Relaxed structures from a DFT study of Ti on C's site in SiC (P63mc)

They can include metastable forms and reference structures, such as a clean host or a free molecule. Learned potentials proposed many of the starting structures, and made any amorphous part.

A periodic cell (C47Si48Ti), relaxed in r2SCAN:
96
Lattice="0 0 10.0772 9.2335 5.3309 0 0 10.6619 0" pbc="T T T"
Si 4.612 2.663 0.007
Si 3.07 5.319 0.012
Si 4.606 7.984 0.006
Si 6.141 10.661 0.013
Si 9.218 10.658 0.006
Ti 0.874 11.165 1.561
C 1.525 2.683 1.908
C 4.619 2.667 1.886
C 3.105 5.296 1.893
C 6.189 5.353 1.87
C 1.577 7.865 1.871
C 4.608 7.994 1.889
C 7.599 8.095 1.87
C 3.088 10.641 1.907
C 6.138 10.701 1.894
C 9.229 10.655 1.889
C 7.729 13.344 1.871
Si 7.907 15.225 2.422
Si 1.54 4.441 2.53
Si 4.657 4.438 2.514
Si 3.111 7.048 2.518
Si 6.141 7.112 2.509
Si 4.615 9.775 2.53
Si 7.66 9.831 2.518
Si 9.23 12.423 2.51
Si 6.171 12.475 2.514
Si 3.099 1.789 2.558
Si 9.085 7.445 2.725
Si 1.756 9.477 2.726
C 3.076 1.775 4.441
C 4.628 4.438 4.405
C 1.55 4.451 4.424
C 7.725 4.459 4.386
C 0.011 7.109 4.409
C 3.092 7.094 4.413
C 6.162 7.116 4.409
C 4.63 9.778 4.424
C 7.69 9.792 4.413
C 6.158 12.45 4.405
C 9.226 7.163 4.536
C 1.584 9.738 4.537
Si 0.003 0.001 5.029
Si 4.628 2.671 5.042
Si 0.003 5.336 5.039
Si 3.096 5.323 5.041
Si 6.176 5.325 5.003
Si 4.623 7.995 5.039
Si 6.158 10.68 5.041
Si 7.7 13.347 5.003
Si 1.55 2.691 5.083
Si 1.559 7.951 5.081
Si 7.666 8.035 5.081
Si 3.107 10.658 5.083
C 4.613 2.663 6.931
C 3.075 5.316 6.929
C 6.14 5.322 6.892
C 9.22 5.323 6.92
C 1.548 7.96 6.939
C 4.609 7.992 6.928
C 7.668 8.021 6.938
C 6.143 10.666 6.929
C 9.227 10.657 6.928
C 7.68 13.317 6.892
C 1.538 2.668 6.957
C 3.08 10.659 6.957
Si 6.156 3.553 7.545
Si 7.653 6.234 7.496
Si 9.226 14.172 7.496
Si 1.529 0.882 7.556
Si 3.081 3.547 7.572
Si 1.537 6.193 7.571
Si 4.61 6.21 7.551
Si 3.073 8.872 7.563
Si 6.132 8.896 7.571
Si 9.221 8.886 7.562
Si 7.684 11.547 7.551
Si 4.614 11.555 7.572
C 1.513 0.874 9.432
C 6.152 3.551 9.446
C 4.593 6.212 9.447
C 7.6 6.253 9.362
C 7.676 11.532 9.447
C 9.215 14.117 9.362
C 3.075 3.543 9.464
C 1.532 6.193 9.458
C 3.066 8.87 9.454
C 6.13 8.892 9.457
C 9.214 8.882 9.454
C 4.606 11.553 9.464
Si 9.072 5.238 9.755
Si 1.523 2.682 10.061
Si 6.127 5.333 10.073
Si 1.53 7.972 10.068
Si 7.668 8.001 10.068
Si 3.084 10.639 10.061
Si 7.682 13.301 10.074

A periodic cell (C47Si48Ti, atomic moments summing to 1.2 μB), relaxed in r2SCAN:
96
Lattice="0 0 10.0772 9.2335 5.3309 0 0 10.6619 0" pbc="T T T"
Si 4.605 2.659 0.001
Si 3.068 5.318 0.008
Si 1.519 7.98 0.001
Si 4.603 7.98 0.004
Si 7.671 7.986 0.003
Si 6.14 10.659 0.009
Si 9.213 10.657 0.005
Ti 1.049 11.259 1.533
C 1.526 2.698 1.922
C 3.115 5.289 1.889
C 6.213 5.356 1.865
C 1.583 7.828 1.886
C 4.601 7.991 1.89
C 7.572 8.116 1.887
C 3.093 10.632 1.926
C 6.137 10.713 1.891
C 9.221 10.651 1.89
C 4.632 13.335 1.884
C 7.744 13.364 1.867
Si 7.948 15.249 2.39
Si 4.673 4.442 2.51
Si 1.543 4.451 2.53
Si 3.116 7.034 2.525
Si 6.131 7.118 2.512
Si 4.625 9.773 2.532
Si 7.65 9.841 2.525
Si 9.229 12.413 2.513
Si 6.183 12.487 2.51
Si 3.126 1.811 2.579
Si 9.031 7.378 2.687
Si 1.684 9.449 2.705
C 3.078 1.778 4.45
C 4.634 4.437 4.401
C 1.548 4.453 4.423
C 7.741 4.469 4.357
C 0.009 7.106 4.411
C 3.094 7.09 4.419
C 6.159 7.116 4.41
C 4.63 9.777 4.424
C 7.688 9.796 4.419
C 6.16 12.456 4.402
C 9.218 7.168 4.518
C 1.584 9.728 4.527
Si 0.01 0.006 5.031
Si 4.63 2.673 5.048
Si 0.001 5.336 5.043
Si 3.097 5.32 5.042
Si 6.183 5.327 4.996
Si 4.623 7.994 5.042
Si 6.157 10.683 5.042
Si 7.705 13.353 4.997
Si 1.544 2.692 5.076
Si 1.558 7.948 5.084
Si 7.665 8.034 5.079
Si 3.105 10.654 5.079
C 4.612 2.662 6.933
C 3.075 5.316 6.929
C 6.142 5.319 6.885
C 9.221 5.324 6.917
C 1.542 7.961 6.942
C 4.609 7.992 6.928
C 7.667 8.017 6.939
C 6.142 10.666 6.929
C 9.226 10.657 6.929
C 7.679 13.321 6.886
C 1.534 2.665 6.952
C 3.075 10.658 6.955
Si 6.154 3.552 7.543
Si 4.611 6.209 7.547
Si 7.655 6.226 7.502
Si 7.684 11.55 7.548
Si 9.22 14.18 7.505
Si 1.523 0.88 7.562
Si 3.076 3.547 7.57
Si 1.535 6.194 7.573
Si 3.071 8.87 7.563
Si 6.133 8.893 7.573
Si 9.217 8.884 7.563
Si 4.611 11.552 7.57
C 1.515 0.875 9.436
C 6.144 3.547 9.444
C 4.59 6.209 9.443
C 7.596 6.239 9.359
C 7.673 11.533 9.444
C 9.202 14.127 9.364
C 3.066 3.541 9.462
C 1.527 6.195 9.461
C 3.062 8.86 9.454
C 6.129 8.887 9.461
C 9.204 8.883 9.455
C 4.6 11.545 9.464
Si 9.046 5.23 9.867
Si 1.501 2.685 10.057
Si 6.123 5.331 10.064
Si 3.077 10.62 10.051
Si 7.679 13.3 10.066

A periodic cell (C47Si48Ti, charge +2), relaxed in r2SCAN:
96
Lattice="0 0 10.0772 9.2335 5.3309 0 0 10.6619 0" pbc="T T T"
Si 3.072 5.334 0.005
Si 4.611 7.98 0.002
Si 6.154 10.655 0.005
Si 9.216 10.664 0.002
Ti 1.159 11.328 1.416
C 1.522 2.66 1.899
C 4.64 2.68 1.881
C 3.099 5.301 1.889
C 6.201 5.359 1.866
C 1.563 7.883 1.89
C 4.595 7.993 1.889
C 7.61 8.073 1.89
C 3.064 10.649 1.9
C 9.22 10.642 1.888
C 6.139 10.696 1.889
C 7.74 13.351 1.866
Si 7.842 15.188 2.441
Si 4.659 4.445 2.521
Si 1.536 4.458 2.541
Si 3.1 7.054 2.532
Si 6.126 7.123 2.522
Si 4.629 9.763 2.541
Si 7.658 9.82 2.532
Si 9.231 12.405 2.523
Si 6.178 12.474 2.521
Si 3.159 1.824 2.594
Si 9.032 7.285 2.716
Si 1.593 9.508 2.717
C 3.082 1.78 4.448
C 1.545 4.444 4.423
C 4.631 4.441 4.405
C 7.736 4.466 4.373
C 0.007 7.1 4.413
C 3.086 7.094 4.419
C 6.154 7.118 4.413
C 4.62 9.778 4.424
C 7.687 9.786 4.419
C 6.16 12.452 4.405
C 9.212 7.153 4.529
C 1.568 9.731 4.529
Si 3.093 5.324 5.043
Si 6.17 5.335 5.009
Si 4.616 7.993 5.046
Si 6.158 10.678 5.042
Si 9.23 10.661 5.046
Si 7.705 13.336 5.009
Si 0.005 0.002 5.058
Si 1.545 2.687 5.076
Si 4.637 2.678 5.052
Si 1.551 7.943 5.087
Si 7.656 8.033 5.087
Si 3.099 10.656 5.076
C 4.617 2.665 6.931
C 3.075 5.32 6.926
C 6.145 5.322 6.895
C 1.541 7.964 6.946
C 4.61 7.993 6.928
C 7.668 8.013 6.946
C 6.144 10.664 6.926
C 9.227 10.657 6.929
C 7.682 13.322 6.895
C 9.218 15.983 6.939
C 1.536 2.664 6.957
C 3.075 10.659 6.957
Si 1.524 0.879 7.538
Si 6.157 3.554 7.543
Si 4.61 6.212 7.545
Si 7.654 6.229 7.509
Si 7.685 11.546 7.545
Si 9.222 14.174 7.509
Si 3.086 3.554 7.552
Si 1.536 6.195 7.569
Si 3.073 8.865 7.553
Si 6.134 8.893 7.569
Si 9.215 8.889 7.553
Si 4.622 11.556 7.553
C 3.088 3.56 9.448
C 6.15 3.55 9.446
C 4.594 6.215 9.444
C 7.602 6.242 9.382
C 3.07 8.86 9.448
C 9.208 8.89 9.448
C 7.679 11.531 9.445
C 4.626 11.556 9.448
C 9.207 14.123 9.382
C 1.516 0.875 9.459
C 1.53 6.199 9.461
C 6.134 8.887 9.461
Si 9.006 5.199 9.861
Si 1.532 2.754 10.01
Si 3.15 10.611 10.011
Si 4.618 2.666 10.073
Si 6.113 5.33 10.062
Si 1.53 7.97 10.073
Si 7.668 8.001 10.073
Si 7.672 13.29 10.062

A periodic cell (C47Si48Ti, charge +4), relaxed in r2SCAN:
96
Lattice="0 0 10.0772 9.2335 5.3309 0 0 10.6619 0" pbc="T T T"
Si 1.521 2.682 0.004
Si 4.608 2.67 0.02
Si 3.074 5.322 0.017
Si 6.133 5.319 0.015
Si 4.631 7.989 0.01
Si 7.694 8.019 0.014
Si 6.164 10.67 0.016
Si 9.224 10.665 0.018
Si 7.667 13.331 0.005
Ti 0.586 10.336 1.04
C 1.495 2.6 1.897
C 4.597 2.671 1.903
C 3.045 5.322 1.897
C 6.126 5.355 1.901
C 1.51 8.041 1.889
C 4.597 8.004 1.893
C 7.657 8.003 1.902
C 3.03 10.66 1.89
C 6.152 10.686 1.897
C 9.216 10.672 1.901
C 7.724 13.385 1.893
Si 1.502 4.449 2.543
Si 4.587 4.44 2.545
Si 3.084 7.092 2.531
Si 6.118 7.125 2.542
Si 4.634 9.767 2.53
Si 7.679 9.799 2.545
Si 9.219 12.443 2.549
Si 6.135 12.469 2.544
Si 3.068 1.782 2.552
Si 7.607 4.488 2.612
Si 9.149 7.174 2.626
Si 1.76 9.646 2.831
C 1.526 4.439 4.423
C 4.602 4.443 4.426
C 3.068 7.106 4.42
C 6.139 7.117 4.426
C 4.614 9.78 4.419
C 7.687 9.784 4.425
C 3.072 12.434 4.437
C 6.15 12.45 4.425
C 9.232 12.444 4.434
C 7.687 4.458 4.476
C 9.217 7.105 4.482
C 1.561 9.76 4.605
Si 1.548 2.681 5.05
Si 6.114 5.348 5.045
Si 7.658 8.023 5.048
Si 6.155 10.672 5.049
Si 7.685 13.314 5.048
Si 4.615 2.675 5.056
Si 3.068 5.325 5.05
Si 9.218 5.337 5.085
Si 1.545 7.94 5.096
Si 4.606 8.001 5.051
Si 3.13 10.683 5.097
Si 9.225 10.657 5.055
C 1.541 2.689 6.933
C 4.614 2.67 6.943
C 3.067 5.329 6.939
C 6.108 5.327 6.923
C 4.611 8.001 6.937
C 7.674 8.036 6.924
C 6.151 10.671 6.938
C 9.228 10.659 6.942
C 7.671 13.314 6.933
C 1.558 7.962 6.957
C 3.12 10.661 6.958
C 9.22 5.337 7.051
Si 7.53 6.312 7.488
Si 0 8.742 7.502
Si 1.665 11.62 7.502
Si 3.09 3.569 7.575
Si 6.139 3.556 7.572
Si 1.537 6.185 7.581
Si 4.582 6.228 7.573
Si 3.092 8.876 7.569
Si 6.133 8.911 7.574
Si 9.225 8.896 7.571
Si 7.688 11.532 7.572
Si 4.647 11.57 7.583
Si 9.167 5.368 8.959
C 7.657 6.241 9.435
C 0.01 8.886 9.433
C 1.547 11.54 9.428
C 3.068 3.546 9.471
C 6.152 3.56 9.464
C 1.535 6.205 9.472
C 4.61 6.217 9.468
C 3.092 8.877 9.455
C 6.158 8.894 9.469
C 9.228 8.885 9.464
C 4.628 11.56 9.474
C 7.698 11.562 9.466
Si 1.584 7.962 10.05
Si 3.132 10.639 10.052

A periodic cell (C47Si48Ti, charge +4, atomic moments summing to 1.5 μB), relaxed in r2SCAN:
96
Lattice="0 0 10.0772 9.2335 5.3309 0 0 10.6619 0" pbc="T T T"
Si 1.519 2.695 0.015
Si 4.604 2.676 0.021
Si 3.072 5.327 0.015
Si 6.132 5.32 0.013
Si 4.628 7.989 0.01
Si 7.691 8.021 0.012
Si 6.157 10.668 0.015
Si 9.217 10.667 0.021
Si 7.658 13.33 0.015
Ti 0.575 10.343 1.075
C 1.521 2.648 1.901
C 4.599 2.67 1.902
C 3.052 5.333 1.894
C 6.142 5.349 1.897
C 4.601 8.003 1.895
C 7.668 7.998 1.896
C 1.492 8.052 1.895
C 3.005 10.667 1.896
C 6.144 10.676 1.895
C 9.219 10.671 1.902
C 7.699 13.347 1.901
Si 4.599 4.441 2.541
Si 1.514 4.453 2.542
Si 3.1 7.085 2.539
Si 6.136 7.116 2.538
Si 4.647 9.761 2.538
Si 7.684 9.787 2.541
Si 6.133 12.455 2.542
Si 3.066 1.804 2.555
Si 7.639 4.453 2.588
Si 9.19 7.155 2.59
Si 9.201 12.431 2.554
Si 1.854 9.586 2.871
C 3.073 1.776 4.439
C 1.528 4.445 4.424
C 4.604 4.442 4.422
C 3.069 7.108 4.425
C 6.142 7.114 4.423
C 4.612 9.778 4.424
C 7.687 9.783 4.422
C 6.146 12.445 4.425
C 9.23 12.442 4.438
C 7.691 4.449 4.468
C 9.224 7.104 4.469
C 1.563 9.758 4.61
Si 1.544 2.684 5.046
Si 6.12 5.342 5.036
Si 7.666 8.02 5.036
Si 7.68 13.313 5.046
Si 4.618 2.675 5.056
Si 3.069 5.322 5.05
Si 9.212 5.342 5.072
Si 1.539 7.93 5.106
Si 4.612 7.998 5.055
Si 3.135 10.692 5.105
Si 6.158 10.672 5.05
Si 9.225 10.655 5.056
C 1.539 2.694 6.931
C 4.612 2.672 6.943
C 3.064 5.332 6.938
C 6.106 5.327 6.916
C 4.608 8.001 6.939
C 7.673 8.04 6.916
C 6.148 10.672 6.938
C 9.225 10.662 6.943
C 7.669 13.313 6.932
C 9.217 5.34 7.045
C 1.553 7.963 6.965
C 3.115 10.665 6.963
Si 1.659 0.966 7.502
Si 7.521 6.319 7.48
Si 9.226 14.075 7.503
Si 3.088 3.572 7.574
Si 6.138 3.557 7.571
Si 1.534 6.184 7.584
Si 4.581 6.226 7.572
Si 3.09 8.878 7.571
Si 6.132 8.912 7.572
Si 9.223 8.898 7.57
Si 7.684 11.533 7.574
Si 4.645 11.572 7.584
Si 9.149 5.38 8.941
C 1.529 0.883 9.438
C 7.644 6.249 9.422
C -0.001 8.901 9.442
C 3.066 3.55 9.468
C 6.148 3.561 9.463
C 1.529 6.211 9.476
C 4.608 6.218 9.466
C 3.086 8.88 9.459
C 6.153 8.894 9.466
C 9.224 8.888 9.463
C 4.621 11.564 9.477
C 7.693 11.564 9.467
Si 1.574 7.969 10.048
Si 3.123 10.642 10.047

A periodic cell (C47Si48Ti, charge -2, atomic moments summing to 1 μB), relaxed in r2SCAN:
96
Lattice="0 0 10.0772 9.2335 5.3309 0 0 10.6619 0" pbc="T T T"
Si 1.487 2.665 0.001
Si 4.589 2.651 0.014
Si 3.06 5.315 0.019
Si 1.514 8.004 0.017
Si 4.603 7.981 0.013
Si 7.685 7.971 0.017
Si 3.052 10.619 0.002
Si 6.132 10.654 0.019
Si 9.214 10.657 0.013
Ti 0.998 0.578 1.506
C 1.525 2.716 1.925
C 4.614 2.664 1.891
C 3.116 5.3 1.897
C 6.21 5.355 1.866
C 1.582 7.851 1.895
C 4.61 7.989 1.895
C 7.59 8.104 1.894
C 3.116 10.625 1.925
C 6.148 10.708 1.897
C 9.226 10.659 1.894
C 7.743 13.361 1.867
Si 8.008 15.284 2.369
Si 1.542 4.439 2.526
Si 4.668 4.436 2.506
Si 0 7.094 2.506
Si 3.111 7.054 2.523
Si 6.144 7.114 2.505
Si 4.616 9.778 2.527
Si 7.666 9.827 2.524
Si 6.176 12.485 2.505
Si 3.077 1.776 2.571
Si 9.084 7.37 2.69
Si 1.692 9.511 2.69
C 4.632 4.437 4.402
C 1.552 4.465 4.425
C 7.739 4.467 4.365
C 0.011 7.111 4.411
C 3.099 7.093 4.42
C 6.163 7.115 4.409
C 4.644 9.773 4.425
C 7.693 9.798 4.421
C 6.159 12.454 4.401
C 3.075 1.775 4.451
C 9.215 7.178 4.53
C 1.592 9.721 4.531
Si 0.019 0.01 5.008
Si 0.005 5.34 5.042
Si 3.098 5.324 5.042
Si 6.188 5.321 4.99
Si 4.628 7.995 5.042
Si 6.161 10.682 5.042
Si 4.625 13.331 5.041
Si 7.703 13.359 4.991
Si 1.539 2.695 5.07
Si 1.564 7.956 5.081
Si 7.673 8.036 5.081
Si 3.105 10.646 5.07
C 1.532 2.67 6.945
C 4.608 2.66 6.932
C 3.073 5.313 6.933
C 6.138 5.317 6.882
C 9.218 5.322 6.9
C 1.542 7.956 6.94
C 4.609 7.99 6.931
C 7.66 8.019 6.941
C 3.079 10.653 6.945
C 6.14 10.666 6.933
C 9.224 10.658 6.931
C 7.675 13.319 6.883
Si 6.152 3.551 7.545
Si 7.656 6.224 7.498
Si 9.219 14.18 7.499
Si 3.071 3.54 7.579
Si 1.534 6.196 7.582
Si 4.61 6.207 7.553
Si 3.067 8.87 7.566
Si 6.133 8.892 7.583
Si 9.216 8.881 7.565
Si 1.523 11.54 7.555
Si 4.603 11.549 7.579
Si 7.682 11.55 7.554
C 7.593 6.235 9.346
C 9.196 14.12 9.347
C 1.505 0.869 9.392
C 6.137 3.542 9.447
C 4.587 6.206 9.446
C 7.668 11.531 9.448
C 3.055 3.536 9.468
C 1.527 6.203 9.468
C 3.066 8.856 9.452
C 6.135 8.883 9.468
C 9.2 8.888 9.451
C 4.591 11.541 9.468
Si 9.071 5.238 9.838
Si 6.127 5.331 10.07
Si 7.681 13.303 10.071

A periodic cell (C47Si48Ti, charge -1, atomic moments summing to 0.6 μB), relaxed in r2SCAN:
96
Lattice="0 0 10.0772 9.2335 5.3309 0 0 10.6619 0" pbc="T T T"
Si 1.504 2.671 0.002
Si 4.603 2.663 0.011
Si 3.065 5.317 0.014
Si 4.61 7.984 0.007
Si 7.679 7.988 0.008
Si 6.146 10.661 0.018
Si 9.218 10.658 0.01
Ti 0.971 11.155 1.512
C 1.53 2.694 1.912
C 3.11 5.301 1.893
C 6.201 5.356 1.864
C 1.58 7.873 1.878
C 4.612 7.993 1.889
C 7.603 8.098 1.888
C 3.108 10.627 1.915
C 6.148 10.705 1.897
C 9.232 10.659 1.893
C 4.62 13.326 1.888
C 7.739 13.356 1.87
Si 7.967 4.6 2.389
Si 1.543 4.434 2.525
Si 4.664 4.438 2.507
Si 0.001 7.098 2.508
Si 3.111 7.057 2.518
Si 6.145 7.117 2.504
Si 4.622 9.775 2.531
Si 7.668 9.827 2.522
Si 6.179 12.482 2.509
Si 3.081 1.787 2.56
Si 9.092 7.34 2.672
Si 1.75 9.492 2.754
C 4.632 4.439 4.399
C 1.552 4.457 4.421
C 7.738 4.468 4.371
C 0.016 7.113 4.411
C 3.098 7.094 4.417
C 6.164 7.118 4.406
C 4.641 9.781 4.427
C 7.695 9.799 4.416
C 3.077 12.437 4.442
C 6.164 12.457 4.404
C 9.22 7.172 4.516
C 1.595 9.728 4.565
Si 0.014 0.012 5.019
Si 4.628 2.672 5.039
Si 0.008 5.34 5.038
Si 3.098 5.322 5.038
Si 6.184 5.324 4.99
Si 4.629 7.998 5.038
Si 6.165 10.685 5.041
Si 7.707 13.36 4.996
Si 1.542 2.69 5.068
Si 1.566 7.952 5.092
Si 7.675 8.038 5.071
Si 3.112 10.656 5.086
C 1.535 2.67 6.946
C 4.613 2.665 6.929
C 3.075 5.317 6.929
C 6.138 5.321 6.879
C 9.218 5.329 6.911
C 1.546 7.959 6.948
C 4.613 7.994 6.928
C 7.667 8.026 6.93
C 6.146 10.671 6.931
C 9.228 10.66 6.929
C 7.682 13.323 6.89
C 3.083 10.66 6.958
Si 6.156 3.556 7.543
Si 4.612 6.211 7.548
Si 7.648 6.236 7.485
Si 9.226 14.185 7.503
Si 1.526 0.884 7.555
Si 3.076 3.545 7.572
Si 1.537 6.195 7.577
Si 3.075 8.873 7.564
Si 6.138 8.897 7.574
Si 9.22 8.885 7.562
Si 4.614 11.558 7.573
Si 7.688 11.554 7.553
C 7.572 6.259 9.334
C 6.146 3.552 9.445
C 4.585 6.211 9.443
C 1.511 11.528 9.411
C 7.679 11.539 9.447
C 9.212 14.142 9.367
C 3.064 3.539 9.463
C 1.53 6.199 9.463
C 3.071 8.866 9.453
C 6.137 8.894 9.462
C 9.21 8.885 9.453
C 4.612 11.555 9.464
Si 9.04 5.275 9.788
Si 6.122 5.338 10.068
Si 1.525 7.984 10.075
Si 3.093 10.638 10.055
Si 7.686 13.31 10.075

A periodic cell (C47Si48Ti, charge -1, atomic moments summing to 1.6 μB), relaxed in r2SCAN:
96
Lattice="0 0 10.0772 9.2335 5.3309 0 0 10.6619 0" pbc="T T T"
Si 4.598 2.654 0.007
Si 3.063 5.317 0.014
Si 1.515 7.996 0.017
Si 4.601 7.978 0.011
Si 7.681 7.976 0.017
Si 6.137 10.656 0.014
Si 9.21 10.657 0.011
Ti 1.046 11.261 1.467
C 1.527 2.705 1.92
C 4.622 2.668 1.889
C 3.115 5.297 1.893
C 6.219 5.356 1.865
C 1.582 7.854 1.905
C 4.605 7.991 1.896
C 7.593 8.105 1.904
C 3.11 10.631 1.921
C 6.145 10.711 1.893
C 9.224 10.655 1.896
C 7.747 13.37 1.865
Si 7.991 4.613 2.367
Si 1.548 4.444 2.526
Si 4.673 4.439 2.505
Si 3.112 7.045 2.527
Si 0 7.088 2.513
Si 6.139 7.118 2.513
Si 4.624 9.78 2.527
Si 7.658 9.834 2.528
Si 6.182 12.489 2.505
Si 3.091 1.784 2.582
Si 9.062 7.329 2.704
Si 1.643 9.514 2.704
C 7.748 4.473 4.35
C 4.634 4.436 4.4
C 1.55 4.46 4.423
C 0.01 7.108 4.413
C 3.099 7.09 4.423
C 6.16 7.116 4.413
C 4.637 9.774 4.423
C 7.69 9.8 4.424
C 6.16 12.457 4.399
C 3.073 1.774 4.453
C 9.21 7.182 4.541
C 1.592 9.716 4.54
Si 0.021 0.011 5.022
Si 4.626 2.67 5.043
Si 0.004 5.339 5.043
Si 3.098 5.321 5.042
Si 6.189 5.324 4.989
Si 4.626 7.995 5.043
Si 6.158 10.684 5.042
Si 7.705 13.359 4.989
Si 1.54 2.695 5.076
Si 1.562 7.949 5.085
Si 7.665 8.04 5.085
Si 3.105 10.647 5.076
C 4.609 2.661 6.93
C 3.075 5.315 6.932
C 6.14 5.317 6.88
C 9.221 5.323 6.911
C 1.543 7.954 6.944
C 4.609 7.991 6.931
C 7.66 8.02 6.944
C 6.141 10.666 6.932
C 9.225 10.657 6.931
C 7.675 13.32 6.88
C 1.533 2.669 6.95
C 3.079 10.654 6.95
Si 6.152 3.551 7.541
Si 7.654 6.226 7.496
Si 9.22 14.176 7.496
Si 1.527 0.88 7.554
Si 3.075 3.545 7.573
Si 1.534 6.194 7.582
Si 4.611 6.208 7.55
Si 3.068 8.869 7.566
Si 6.132 8.892 7.582
Si 9.215 8.883 7.566
Si 4.608 11.551 7.573
Si 7.683 11.55 7.55
C 7.587 6.237 9.346
C 9.194 14.113 9.346
C 1.513 0.873 9.406
C 6.139 3.544 9.443
C 4.588 6.207 9.445
C 7.67 11.531 9.445
C 3.061 3.54 9.463
C 1.524 6.2 9.47
C 3.063 8.851 9.454
C 6.132 8.882 9.47
C 9.197 8.888 9.454
C 4.597 11.542 9.463
Si 9.041 5.22 9.838
Si 1.488 2.686 10.065
Si 6.122 5.33 10.066
Si 3.072 10.607 10.065
Si 7.676 13.299 10.066

A periodic cell (C47Si48Ti, charge +1, atomic moments summing to 0.6 μB), relaxed in r2SCAN:
96
Lattice="0 0 10.0772 9.2335 5.3309 0 0 10.6619 0" pbc="T T T"
Si 4.616 2.665 0.002
Si 3.075 5.325 0.007
Si 4.61 7.982 0.004
Si 6.149 10.662 0.008
Si 9.218 10.663 0.003
Ti 1.006 0.58 1.488
C 1.522 2.679 1.91
C 4.629 2.673 1.885
C 3.105 5.296 1.889
C 6.206 5.353 1.867
C 1.578 7.867 1.88
C 4.608 7.994 1.889
C 7.602 8.095 1.88
C 3.082 10.641 1.91
C 6.138 10.703 1.89
C 9.228 10.655 1.889
C 7.738 13.359 1.868
Si 7.899 15.221 2.416
Si 4.664 4.444 2.513
Si 1.541 4.451 2.534
Si 3.115 7.045 2.523
Si 6.138 7.117 2.513
Si 4.625 9.771 2.534
Si 7.659 9.837 2.522
Si 9.232 12.419 2.514
Si 6.18 12.479 2.513
Si 3.123 1.803 2.572
Si 9.058 7.397 2.73
Si 1.7 9.475 2.732
C 3.081 1.779 4.443
C 4.635 4.44 4.402
C 1.551 4.451 4.423
C 7.737 4.467 4.364
C 0.012 7.108 4.41
C 3.095 7.094 4.416
C 6.162 7.118 4.41
C 4.63 9.779 4.423
C 7.691 9.794 4.416
C 6.163 12.455 4.402
C 9.223 7.165 4.538
C 1.583 9.735 4.538
Si 0.006 0.003 5.037
Si 4.635 2.676 5.046
Si 0.004 5.337 5.041
Si 3.099 5.324 5.041
Si 6.179 5.33 5.002
Si 4.625 7.996 5.041
Si 6.16 10.683 5.041
Si 7.706 13.348 5.002
Si 1.554 2.695 5.082
Si 1.56 7.946 5.085
Si 7.663 8.039 5.084
Si 3.111 10.66 5.082
C 4.617 2.665 6.93
C 3.079 5.319 6.927
C 6.145 5.323 6.89
C 9.222 5.324 6.922
C 1.55 7.963 6.941
C 4.613 7.994 6.927
C 7.671 8.022 6.941
C 6.146 10.668 6.927
C 9.23 10.659 6.927
C 7.683 13.321 6.89
C 1.54 2.668 6.958
C 3.08 10.661 6.958
Si 1.528 0.882 7.548
Si 6.158 3.555 7.542
Si 4.613 6.213 7.547
Si 7.655 6.235 7.495
Si 7.688 11.549 7.547
Si 9.227 14.173 7.494
Si 3.086 3.552 7.564
Si 1.541 6.194 7.569
Si 3.078 8.871 7.559
Si 6.136 8.898 7.569
Si 9.223 8.891 7.559
Si 4.62 11.557 7.564
C 1.511 0.872 9.441
C 6.152 3.551 9.444
C 4.596 6.213 9.444
C 7.599 6.252 9.365
C 7.679 11.535 9.444
C 9.214 14.116 9.364
C 3.079 3.547 9.46
C 1.535 6.196 9.459
C 3.071 8.867 9.452
C 6.133 8.892 9.459
C 9.215 8.888 9.452
C 4.612 11.553 9.46
Si 9.039 5.218 9.77
Si 1.526 2.709 10.043
Si 3.109 10.628 10.044
Si 6.123 5.332 10.068
Si 1.535 7.97 10.069
Si 7.67 8.006 10.069
Si 7.679 13.297 10.068
